Relaxed point defects in Ag2HgSiSe2S2 (C2)

Each is one defect in a periodic cell, named by the atoms that it adds and removes. Nearby atoms may have rearranged, and its site needn't be the most stable one. Unless it was free, the lattice is the bulk crystal's, which may come from another functional.

Pd in place of one Ag atom (Ag11Hg6PdS12Se12Si6, charge +1), loosely relaxed in r2SCAN:
48
Lattice="4.0123 -8.5282 5.2015 4.0123 8.5282 5.2015 -4.9824 0 10.3039" pbc="T T T"
S 0.431 1.241 1.758
Ag 1.573 -2.615 3.615
Ag 1.49 2.459 3.608
Se -0.443 -1.065 4.274
Se 1.934 -3.983 5.956
Se 1.952 1.645 6.109
Ag -0.02 -0.138 6.811
S 4.472 -1.587 7.068
S -2.043 1.308 7.142
S 4.471 4.148 7.237
Si 2.736 -8.404 7.687
Si 2.783 -2.715 7.703
Si 2.766 3.008 7.795
S 1.101 -1.639 8.437
S 1.032 4.087 8.428
Ag -1.078 -2.95 8.815
Ag 5.456 -0.172 8.877
Ag -0.948 2.566 9.008
Se 3.635 -4.119 9.341
Se 3.541 1.64 9.479
Se -2.873 -1.102 9.649
Hg 1.496 5.949 10.236
Hg 1.562 -5.475 10.279
Hg 1.447 0.298 10.342
Se -0.489 -4.062 11.189
Se 5.963 -1.264 11.25
Se -0.647 1.538 11.399
Ag 4.021 -3.11 11.775
Ag 3.982 2.794 11.845
S 2.071 -1.562 12.205
Pd -2.749 -0.189 12.204
S 1.89 4.137 12.26
Si 0.393 -2.7 12.809
Si 0.308 -8.363 13.026
Si 0.258 2.982 12.98
S -1.265 -1.477 13.435
S 5.089 1.289 13.525
S -1.45 4.061 13.65
Ag 3.094 -0.224 14.078
Se 1.15 -3.965 14.577
Se 1.18 1.658 14.634
Hg -1.015 -5.308 15.263
Hg -0.927 5.858 15.521
Hg -0.884 0.357 15.582
Se 3.523 -1.212 16.549
Ag 1.565 -3.022 17.075
Ag 1.532 2.724 17.055
S 2.573 1.247 18.797

Pd in place of one Ag atom (Ag11Hg6PdS12Se12Si6, charge +3), loosely relaxed in r2SCAN:
48
Lattice="4.0123 -8.5282 5.2015 4.0123 8.5282 5.2015 -4.9824 0 10.3039" pbc="T T T"
S 0.446 1.23 1.762
Ag 1.659 -2.408 3.629
Ag 1.483 2.507 3.554
Se -0.465 -1.092 4.312
Hg 4.036 5.821 5.267
Hg 4.138 0.362 5.489
Se 1.927 -3.941 5.877
Se 1.958 1.695 6.106
Ag -0.01 -0.069 6.801
S 4.513 -1.629 7.113
S -2.065 1.288 7.172
S 4.479 4.193 7.322
Si 2.75 -8.427 7.711
Si 2.779 -2.73 7.689
Si 2.764 3.023 7.81
S 1.065 -1.678 8.391
S 1.036 4.142 8.425
Ag -1.122 -3.011 8.801
Ag 5.394 -0.123 8.913
Ag -0.93 2.695 8.886
Se 3.596 -4.162 9.34
Se 3.492 1.668 9.533
Se -2.88 -1.153 9.673
Hg 1.503 -5.514 10.268
Hg 1.435 0.188 10.288
Hg 1.471 5.925 10.3
Se -0.514 -4.074 11.189
Se 5.966 -1.266 11.243
Se -0.691 1.526 11.301
Ag 4.042 -3.108 11.741
Ag 4.039 2.854 11.861
Pd -2.576 -0.065 12.108
S 2.098 -1.562 12.183
S 1.859 4.045 12.269
Si 0.411 -2.7 12.776
Si 0.296 -8.394 13.041
Si 0.23 2.895 13.027
S -1.189 -1.388 13.408
S 5.089 1.271 13.512
S -1.449 4.041 13.653
Ag 3.072 -0.212 14.072
Se 1.112 -3.971 14.564
Se 1.168 1.616 14.702
Hg -1.042 -5.35 15.236
Se 3.508 -1.212 16.549
Ag 1.613 -3.092 17.03
Ag 1.476 2.762 17.134
S 2.557 1.209 18.794

Pd in place of one Ag atom (Ag11Hg6PdS12Se12Si6, charge -1), loosely relaxed in r2SCAN:
48
Lattice="4.0123 -8.5282 5.2015 4.0123 8.5282 5.2015 -4.9824 0 10.3039" pbc="T T T"
S 0.465 1.178 1.864
Ag 1.412 -2.729 3.259
Ag 1.717 2.561 3.557
Se -0.435 -1.165 4.32
Se 1.977 -3.951 5.974
Se 1.818 1.691 6.157
Ag -0.022 -0.209 6.845
S 4.409 -1.493 7.058
S -2.066 1.284 7.069
S 4.42 4.04 7.059
Si 2.813 -2.702 7.728
Si 2.773 -8.403 7.778
Si 2.734 2.99 7.809
S 1.109 -1.673 8.5
S 1.054 4.103 8.496
Ag -1.143 -2.925 8.804
Ag 5.528 -0.247 8.891
Ag -0.839 2.415 8.975
Se 3.696 -4.1 9.348
Se -2.846 -1.008 9.549
Se 3.592 1.639 9.461
Hg 1.6 -5.41 10.275
Hg 1.438 0.352 10.274
Hg 1.487 6.007 10.397
Se -0.468 -4.063 11.192
Se 5.944 -1.259 11.333
Se -0.632 1.478 11.432
Ag 3.993 -3.148 11.828
Ag 4.157 2.752 11.842
S 2.036 -1.591 12.231
S 1.98 4.081 12.219
Pd -2.582 -0.125 12.718
Si 0.397 -2.759 12.893
Si 0.3 2.994 12.929
Si 0.284 -8.375 12.968
S 5.088 1.247 13.611
S -1.343 4.186 13.58
S -1.267 -1.764 13.733
Ag 3.01 -0.201 14.056
Se 1.235 -4.12 14.571
Se 1.112 1.674 14.636
Hg -1.203 0.483 15.186
Hg -0.934 -5.369 15.469
Hg -0.867 6.066 15.542
Se 3.408 -1.181 16.516
Ag 1.402 -3.028 17.021
Ag 1.605 2.692 17.054
S 2.587 1.258 18.826

Pd in place of one Ag atom (Ag11Hg6PdS12Se12Si6, atomic moments summing to 0.8 μB), loosely relaxed in r2SCAN:
48
Lattice="4.0123 -8.5282 5.2015 4.0123 8.5282 5.2015 -4.9824 0 10.3039" pbc="T T T"
S 0.396 1.262 1.804
Ag 1.535 -2.675 3.549
Ag 1.622 2.463 3.594
Se -0.463 -1.099 4.28
Se 1.937 -3.952 5.972
Se 1.952 1.637 6.11
Ag -0.019 -0.145 6.796
S 4.468 -1.572 7.108
S -2.064 1.305 7.098
S 4.444 4.14 7.189
Si 2.725 -8.378 7.723
Si 2.777 -2.707 7.732
Si 2.757 2.997 7.794
S 1.032 4.08 8.433
S 1.091 -1.63 8.457
Ag -1.114 -2.93 8.81
Ag 5.483 -0.177 8.922
Ag -0.924 2.517 8.982
Se 3.637 -4.13 9.334
Se 3.546 1.64 9.48
Se -2.866 -1.043 9.58
Hg 1.542 -5.431 10.29
Hg 1.435 0.306 10.346
Hg 1.484 5.948 10.293
Se -0.51 -4.037 11.208
Se 5.942 -1.261 11.297
Se -0.661 1.533 11.403
Ag 4.005 -3.147 11.765
Ag 4.046 2.781 11.845
S 2.053 -1.587 12.218
S 1.913 4.111 12.245
Pd -2.716 -0.172 12.276
Si 0.373 -2.706 12.866
Si 0.291 -8.367 12.984
Si 0.258 2.987 12.965
S -1.269 -1.511 13.536
S 5.057 1.282 13.573
S -1.412 4.112 13.648
Ag 3.043 -0.215 14.057
Se 1.158 -4.031 14.581
Se 1.168 1.679 14.639
Hg -1.006 -5.344 15.352
Hg -0.9 0.317 15.548
Hg -0.891 5.976 15.533
Se 3.47 -1.204 16.516
Ag 1.525 -3.053 17.051
Ag 1.526 2.738 17.063
S 2.57 1.257 18.786

Pd in place of one Ag atom (Ag11Hg6PdS12Se12Si6, charge +2, atomic moments summing to 0.8 μB), loosely relaxed in r2SCAN:
48
Lattice="4.0123 -8.5282 5.2015 4.0123 8.5282 5.2015 -4.9824 0 10.3039" pbc="T T T"
S 0.457 1.224 1.764
Ag 1.501 2.489 3.578
Ag 1.645 -2.387 3.663
Se -0.477 -1.07 4.303
Hg 4.064 5.825 5.27
Hg 4.138 0.387 5.461
Se 1.933 -3.941 5.888
Se 1.948 1.686 6.115
Ag -0.012 -0.083 6.814
S 4.495 -1.612 7.103
S -2.065 1.296 7.146
S 4.474 4.188 7.324
Si 2.748 -8.419 7.687
Si 2.775 -2.722 7.694
Si 2.756 3.029 7.814
S 1.068 -1.666 8.404
S 1.016 4.12 8.428
Ag -1.112 -3.004 8.793
Ag 5.406 -0.138 8.912
Ag -0.953 2.645 8.926
Se 3.596 -4.154 9.323
Se 3.495 1.652 9.512
Se -2.879 -1.136 9.639
Hg 1.515 -5.503 10.266
Hg 1.435 0.217 10.318
Hg 1.469 5.917 10.28
Se -0.514 -4.075 11.186
Se 5.972 -1.276 11.244
Se -0.69 1.533 11.335
Ag 4.036 -3.126 11.729
Ag 4.042 2.833 11.845
S 2.093 -1.575 12.186
Pd -2.578 -0.089 12.165
S 1.86 4.053 12.255
Si 0.413 -2.715 12.78
Si 0.293 -8.386 13.022
Si 0.228 2.923 13.023
S -1.181 -1.417 13.436
S 5.093 1.276 13.509
S -1.453 4.053 13.659
Ag 3.084 -0.212 14.057
Se 1.118 -3.974 14.571
Se 1.174 1.629 14.674
Hg -1.033 -5.358 15.251
Se 3.507 -1.211 16.533
Ag 1.596 -3.064 17.045
Ag 1.48 2.747 17.103
S 2.556 1.219 18.788
